Relaxed structures from a DFT study of an O vacancy near the interface of amorphous HfO2 on amorphous InGa3Zn2O8

They can include metastable forms and reference structures, such as a clean host or a free molecule. Learned potentials proposed many of the starting structures, and made any amorphous part.

A periodic cell (Ga60Hf80In20O319Zn40, charge +1, net moment 1 μB), relaxed in HSE06:
519
Lattice="11 11 0 -11 11 0 0 0 25.96" pbc="T T T"
O -4.736 8.355 0.027
O 6.311 8.374 0.006
Ga 0.847 4.833 0.162
Ga 0.874 15.852 0.203
O 0.635 1.328 0.399
O 0.651 12.376 0.398
Ga -9.204 9.328 0.57
Ga 1.803 9.342 0.56
O -6.713 10.985 0.648
O 4.504 5.732 0.71
O 4.292 10.976 0.659
O 4.486 16.738 0.736
O 0.601 18.952 0.748
O -0.739 5.842 0.923
O 0.44 8.116 0.852
O 3.447 8.441 0.879
O -7.55 8.46 0.92
Zn -6.255 12.874 1.034
Zn 4.753 12.883 0.992
O -0.722 16.825 0.974
In -1.258 2.443 1.107
O -3.279 10.014 1.233
In -1.203 13.465 1.163
O 7.683 9.993 1.303
O 1.815 5.507 1.634
O -3.783 16.799 1.613
O -3.828 5.834 1.696
Zn -3.692 11.877 1.671
Zn 7.269 11.875 1.702
O 1.829 16.478 1.703
Zn -3.951 7.941 1.795
Zn 7.079 7.898 1.759
In -1.221 9.788 1.82
In 9.734 9.84 1.86
O -10.025 10.324 1.934
O 1.057 10.375 1.94
Ga -6.507 9.77 2.088
Ga 4.504 9.763 2.09
Ga -9.621 12.277 2.149
O 6.214 13.616 2.136
Zn -5.291 15.579 2.072
Zn 5.691 15.574 2.076
Ga 0.505 6.765 2.243
Ga 1.418 12.28 2.154
O -7.872 13.013 2.196
O 3.159 13.019 2.2
O -4.804 13.612 2.163
O -2.035 7.792 2.347
Ga 0.502 17.747 2.273
O -1.973 18.799 2.31
O 0.578 3.025 2.394
In 3.462 6.759 2.426
O 0.595 14.019 2.423
Ga -2.122 5.615 2.534
O -1.635 11.835 2.468
O 9.327 11.879 2.486
Ga -2.111 16.583 2.526
In 3.454 17.761 2.466
O -2.105 3.73 2.551
O -2.096 14.708 2.608
Zn 2.608 3.84 2.694
Zn 2.631 14.83 2.734
O 5.226 8.058 2.84
O -5.788 8.074 2.867
O -5.238 11.037 2.971
O 5.76 11.049 2.989
O 1.724 7.841 3.109
O 1.693 18.85 3.135
O 4.219 4.916 3.351
O -7.693 10.169 3.442
O 4.231 15.913 3.383
O -0.419 5.8 3.529
O 3.344 10.142 3.472
Zn -3.468 13.843 3.643
Zn 7.543 13.878 3.623
O -0.427 16.789 3.571
Ga -9.519 9.649 3.727
Ga 1.507 9.641 3.723
Zn -6.968 11.993 3.717
Zn 4.043 11.986 3.726
Ga 0.149 4.074 3.885
Ga 0.161 15.07 3.917
O -0.701 9.619 3.96
O -0.746 20.645 3.993
O -9.852 11.736 4.068
O 1.174 11.737 4.085
O -2.872 17.069 4.246
O -2.823 6.048 4.298
O 1.886 4.295 4.546
In -1.962 7.955 4.495
Ga 6.734 10.644 4.47
Ga -4.263 10.65 4.458
In -0.913 11.773 4.502
In 10.067 11.798 4.52
In -1.973 18.951 4.481
O 1.896 15.282 4.584
Ga -5.56 7.879 4.717
Ga 5.426 7.868 4.702
O -3.913 8.887 4.68
O 7.077 8.879 4.675
O 3.473 6.909 4.87
O -2.983 11.965 4.929
O 8.008 11.96 4.947
O 3.459 17.907 4.875
O -0.756 2.966 5.037
Ga 3.454 5.065 5.147
O -0.736 13.941 5.052
O -4.418 14.575 5.095
O 6.593 14.569 5.094
Ga 3.462 16.065 5.172
O -7.335 12.946 5.285
O 3.673 12.95 5.289
Ga -3.792 16.198 5.541
Ga -3.791 5.193 5.559
O 1.601 9.282 5.574
O 1.595 20.3 5.578
O -5.112 6.438 5.721
O 5.89 6.439 5.719
O -5.137 11.236 5.965
O 5.855 11.232 5.974
In -9.112 12.23 6.025
In 1.893 12.238 6.029
Ga 2.76 8.023 6.127
Ga 2.751 19.032 6.123
Zn -5.951 13.903 6.173
Zn 5.058 13.901 6.174
O -6.436 8.695 6.329
O 4.566 8.691 6.335
O -1.278 7.895 6.449
O -1.279 18.886 6.435
O -0.202 0.324 6.558
O -0.207 11.309 6.552
Zn 0.014 9.306 6.691
Zn -0.004 20.313 6.685
Ga -0.557 3.401 6.807
O 4.056 4.533 6.823
Ga -3.558 12.099 6.759
Ga 7.429 12.092 6.768
Ga -0.555 14.386 6.818
O 4.073 15.532 6.841
Ga -6.264 10.379 7.105
Ga 4.729 10.373 7.113
O 1.044 2.632 7.316
O -0.462 5.146 7.289
O -3.057 5.185 7.274
O 1.037 13.61 7.341
O -0.457 16.133 7.295
O -3.047 16.183 7.252
Zn -5.347 7.234 7.42
Zn 5.655 7.24 7.414
O -7.981 10.993 7.383
O 3.015 10.994 7.39
O -1.914 2.329 7.577
Ga -1.882 6.611 7.619
O -4.686 13.317 7.567
O -1.922 13.317 7.573
O 6.315 13.32 7.575
Ga -1.878 17.608 7.613
O 2.043 7.43 7.708
O 2.049 18.427 7.705
O -2.7 10.758 7.779
O 8.302 10.76 7.782
O -3.599 7.646 8.227
O 7.402 7.645 8.227
Ga -1.092 11.636 8.197
Ga 9.903 11.652 8.198
Zn 0.922 5.898 8.276
Zn 0.927 16.896 8.272
O -5.225 10.392 8.599
O 5.776 10.398 8.603
In -3.315 3.607 8.681
O 0.404 9.81 8.665
In -3.316 14.608 8.67
O 0.406 20.805 8.656
Ga 4.209 4.676 8.759
Ga -3.557 9.414 8.847
Ga 7.443 9.414 8.849
Ga 4.211 15.671 8.775
O -6.455 6.662 8.894
O 4.541 6.659 8.886
Ga -8.803 10.34 8.903
Ga 2.197 10.339 8.911
Zn 1.776 2.665 9.021
Zn 1.784 13.649 9.036
O -7.231 13.885 9.147
O -0.804 6.897 9.211
Zn -5.524 12.539 9.18
Zn 5.471 12.539 9.189
O 3.774 13.878 9.162
O -0.802 17.897 9.203
Ga 2.848 7.392 9.446
Ga 2.85 18.394 9.444
O -4.986 15.644 9.542
O 2.365 5.47 9.596
O -7.547 9.18 9.586
O 3.457 9.177 9.582
O 6.013 15.642 9.564
O 2.373 16.466 9.594
Ga -0.28 8.691 10.013
O -9.048 11.784 9.967
O 1.958 11.773 9.991
O -1.093 11.993 10.029
O 9.901 11.993 10.03
Ga -0.278 19.693 10.008
O -2.054 9.326 10.119
O 8.946 9.323 10.118
O -3.822 13.062 10.093
O 7.175 13.064 10.1
In -4.677 6.645 10.194
In 6.326 6.643 10.184
O -2.136 4.164 10.447
O -2.135 15.163 10.434
O -4.574 8.837 10.477
O 6.423 8.835 10.476
O 1.337 7.836 10.602
O 1.336 18.831 10.595
Ga -1.445 5.87 10.68
Ga -6.135 9.888 10.673
Ga 4.863 9.885 10.676
Ga -1.443 16.868 10.671
O 1.117 3.155 10.759
O -6.173 11.707 10.764
O 4.829 11.704 10.777
O 1.131 14.15 10.774
Ga -2.688 11.945 11.008
Ga 8.31 11.946 11.014
Zn 0.479 11.446 11.141
Zn -10.517 11.459 11.133
O -2.852 6.863 11.168
In -7.681 13.003 11.196
In 3.322 13 11.217
O -2.851 17.859 11.163
Ga 1.839 4.814 11.399
Ga 1.85 15.819 11.395
Zn -3.737 14.484 11.567
Zn 7.253 14.486 11.574
O 3.527 4.023 11.692
O -0.026 5.333 11.698
Ga -3.046 8.816 11.671
Ga 7.951 8.814 11.668
O 3.534 15.024 11.701
O -0.022 16.326 11.685
O 0.096 20.609 11.842
O -5.902 6.672 11.877
O 5.099 6.669 11.864
O 0.084 9.602 11.854
In -0.709 3.152 12.044
In -0.7 14.144 12.037
O -3.3 10.697 12.205
O 7.699 10.694 12.206
O -6.467 9.38 12.388
O 4.516 9.37 12.386
Ga 4.729 5.056 12.518
Ga 1.138 8.042 12.494
O -2.611 13.106 12.497
O 8.378 13.107 12.505
Ga 4.734 16.057 12.533
Ga 1.141 19.046 12.484
O 0.011 1.301 12.826
O 2.107 6.33 12.824
O 0.018 12.292 12.838
O 2.109 17.328 12.811
O -8.164 11.963 12.922
O 2.849 11.975 12.954
O -4.785 15.097 12.972
O 6.229 15.114 12.991
Zn -5.295 8.064 13.187
Zn 5.694 8.058 13.184
O 1.283 3.73 13.345
O -0.398 7.415 13.421
O -3.392 8.258 13.361
O 7.597 8.252 13.352
O 1.279 14.729 13.358
O -0.403 18.419 13.398
Zn -0.608 10.416 13.475
Zn 10.399 10.422 13.462
Zn -7.539 10.233 13.623
Zn 3.463 10.227 13.633
O -1.286 4.206 13.82
O -1.29 15.208 13.8
Hf 0.257 5.528 13.878
Hf 0.253 16.533 13.859
O 2.119 19.623 14.047
Hf 1.594 1.955 14.102
O 2.114 8.623 14.06
Hf -3.568 11.799 14.087
Hf 7.432 11.806 14.091
Hf 1.587 12.961 14.117
O 4.297 5.247 14.362
O 4.298 16.245 14.376
Zn -2.065 7.492 14.526
Zn -2.076 18.483 14.508
Hf 3.182 6.927 14.705
O -2.072 10.678 14.741
O 8.937 10.684 14.729
O -5.244 13.013 14.715
O 5.748 13.027 14.722
Hf 3.188 17.933 14.698
O -6.066 7.936 14.968
O 4.92 7.947 14.966
Hf -5.284 15.005 15.038
O 0.502 10.745 15.088
O -10.464 10.774 15.058
Hf 5.727 15.015 15.056
O -4.857 10.611 15.281
O 6.127 10.62 15.275
O -2.495 13.13 15.339
O 8.5 13.134 15.34
O 1.666 5.684 15.371
O 1.661 16.699 15.351
O -7.694 10.593 15.525
O 3.298 10.592 15.534
O -7.927 13.46 15.493
O 3.053 13.468 15.521
O -3.682 5.05 15.621
O -0.915 5.948 15.628
O -3.694 16.055 15.578
O -0.927 16.953 15.604
O 0.456 2.165 15.775
Hf -1.866 4.097 15.813
O 0.453 13.128 15.802
Hf -1.885 15.103 15.784
Hf -9.412 9.454 16.149
Hf -1.056 11.831 16.127
Hf 9.966 11.845 16.105
Hf -6.373 11.977 16.117
Hf 4.607 11.991 16.112
O -3.047 18.909 16.132
O -3.024 7.9 16.156
Hf 1.584 9.444 16.156
Hf -4.823 8.845 16.426
Hf 6.162 8.86 16.426
O 2.713 7.67 16.604
O 2.728 18.681 16.592
O 0.002 8.107 16.736
O 0.008 19.103 16.7
O -5.582 14.931 17.029
O 5.409 14.923 17.048
O -0.058 15.099 17.036
O -0.034 4.101 17.055
Hf 0.683 6.194 17.086
Hf 0.673 17.191 17.056
Hf 1.856 2.987 17.15
Hf 1.824 13.966 17.179
O 5.477 7.173 17.538
O -0.923 10.384 17.549
O 10.11 10.374 17.492
O -5.501 7.167 17.559
O -5.029 12.199 17.625
O 5.929 12.177 17.629
O -2.546 4.253 17.733
O -2.568 15.272 17.7
Hf -1.863 19.492 17.713
Hf -4.148 5.589 17.821
Hf -1.863 8.479 17.76
Hf -4.167 16.615 17.789
O -1.455 1.809 17.892
O -6.058 9.698 17.916
O -3.52 9.661 17.922
O 7.487 9.685 17.904
O -8.845 10.083 17.899
O 2.146 10.086 17.902
O -1.48 12.833 17.915
O 3.477 12.848 17.906
O -7.479 12.862 17.881
O 2.184 4.826 18.018
O 4.947 9.681 17.951
O 2.159 15.815 18.001
Hf -7.302 8.059 18.429
Hf 3.684 8.062 18.439
O 1.087 1.79 18.569
O 1.022 12.781 18.625
O -2.755 17.844 18.645
O -2.754 6.818 18.688
Hf -5.706 13.835 18.806
Hf 5.269 13.808 18.81
Hf -0.924 3.619 18.904
O -0.235 5.736 18.924
Hf -0.968 14.654 18.887
O -0.248 16.756 18.891
O 1.659 7.493 18.997
O 1.669 18.506 18.974
Hf -4.598 10.914 19.207
Hf 6.391 10.903 19.228
Hf -0.933 11.435 19.279
Hf 10.05 11.38 19.259
Hf -8.322 11.495 19.3
Hf 2.666 11.471 19.331
O 6.094 15.715 19.443
O -4.959 15.782 19.401
O -0.859 19.444 19.527
O -0.866 8.397 19.566
O 3.839 6.453 19.692
O 3.831 17.411 19.653
O -4.077 13.116 19.824
O 6.905 13.06 19.803
Hf 1.781 5.599 19.928
Hf 1.776 16.624 19.907
O -6.364 11.918 19.988
O 4.619 11.907 20.003
O -7.732 9.387 20.094
O 3.253 9.402 20.098
O -2.647 10.798 20.122
O 8.344 10.773 20.129
O -10.224 10.787 20.17
O 0.766 10.767 20.191
O -2.172 15.52 20.245
O 0.741 3.873 20.338
O -2.122 4.492 20.288
O 0.708 14.907 20.318
O -1.116 2.044 20.448
Hf -1.536 6.475 20.449
O -6.811 14.424 20.43
O 4.181 14.415 20.437
Hf -1.536 17.516 20.393
Hf 0.962 8.748 20.512
Hf 0.984 19.768 20.488
O -1.195 13.093 20.552
O -4.863 9.723 20.913
O 6.138 9.731 20.977
O -8.614 12.562 21.137
O 2.362 12.582 21.143
Hf 4.749 5.303 21.163
Hf 4.722 16.301 21.176
O 0.428 17.81 21.242
O 0.413 6.768 21.282
O -2.939 7.661 21.328
Hf -3.344 14.223 21.321
Hf 7.576 14.254 21.266
O -2.971 18.664 21.286
Hf 0.577 2.237 21.51
Hf 0.576 13.3 21.507
O 2.647 16.594 21.739
O 2.668 5.568 21.751
Hf -2.908 9.607 21.791
Hf 8.106 9.593 21.812
Hf -6.615 9.038 21.867
Hf 4.363 9.023 21.871
O -0.741 9.46 21.938
O -0.749 20.479 21.915
O -4.385 4.892 21.986
O -5.728 7.159 21.999
O 5.32 7.153 22.036
Hf -6.776 12.98 21.981
Hf 4.206 12.983 22
O -4.345 15.867 21.953
O 2.286 8.416 22.146
O 2.273 19.468 22.161
O -1.795 16.736 22.382
O -1.884 5.704 22.514
O -6.74 10.947 22.547
O 4.2 10.938 22.529
O -4.751 13.081 22.487
O 6.21 13.137 22.508
O -2.318 2.773 22.902
Hf -3.789 6.657 22.942
O -6.734 14.933 22.898
O 4.213 14.949 22.896
Hf -3.744 17.621 22.917
O 0.481 3.416 23.116
Hf 1.637 6.749 23.069
O 0.473 14.509 23.096
Hf 1.644 17.791 23.058
O 0.433 0.897 23.236
O 0.384 11.964 23.241
O -2.457 14.004 23.218
O -3.905 8.704 23.424
O -2.356 10.73 23.488
O 8.659 10.73 23.506
O 7.341 8.595 23.556
Hf -0.34 10.143 23.732
Hf -0.366 21.129 23.731
Hf -1.32 4.301 23.812
Hf -1.213 15.497 23.818
O 0.253 19.175 23.941
O 0.351 8.198 23.97
O -6.738 8.904 24.024
O 4.308 8.906 24.017
O -7.838 12.683 24.029
O 3.143 12.693 24.034
O 3.133 6.342 24.386
Hf -4.01 13.125 24.433
Hf 7.089 13.211 24.4
O 3.105 17.35 24.389
O 0.3 5.77 24.488
O -5.227 5.947 24.469
O 5.848 5.918 24.472
O 0.369 16.814 24.536
Hf -7.115 10.827 24.57
Hf 3.912 10.839 24.563
Hf 1.268 2.146 24.669
O -4.879 11.285 24.723
O 6.075 11.3 24.678
Hf 1.256 13.183 24.669
O -2.405 17.209 24.705
Hf 4.116 4.48 24.764
O -2.596 6.746 24.751
Hf 4.131 15.472 24.771
O -2.977 3.973 24.978
O -9.086 10.266 24.971
O 1.914 10.283 24.962
Hf -3.513 9.828 25.101
Hf 7.492 9.952 25.163
Hf 4.679 7.422 25.35
O 2.314 3.811 25.444
Hf -0.814 7.342 25.369
Hf -6.394 7.43 25.367
O -5.597 13.994 25.417
O 5.41 14.001 25.401
Hf -0.828 18.35 25.419
O -0.339 3.475 25.517
O -1.41 9.408 25.462
O -0.389 14.54 25.523
O 2.307 14.823 25.459
O -1.407 20.372 25.538
Zn -3.735 16.158 25.741
Zn -3.766 5.514 25.787
O 8.21 12.332 25.885
O -2.798 12.614 25.949
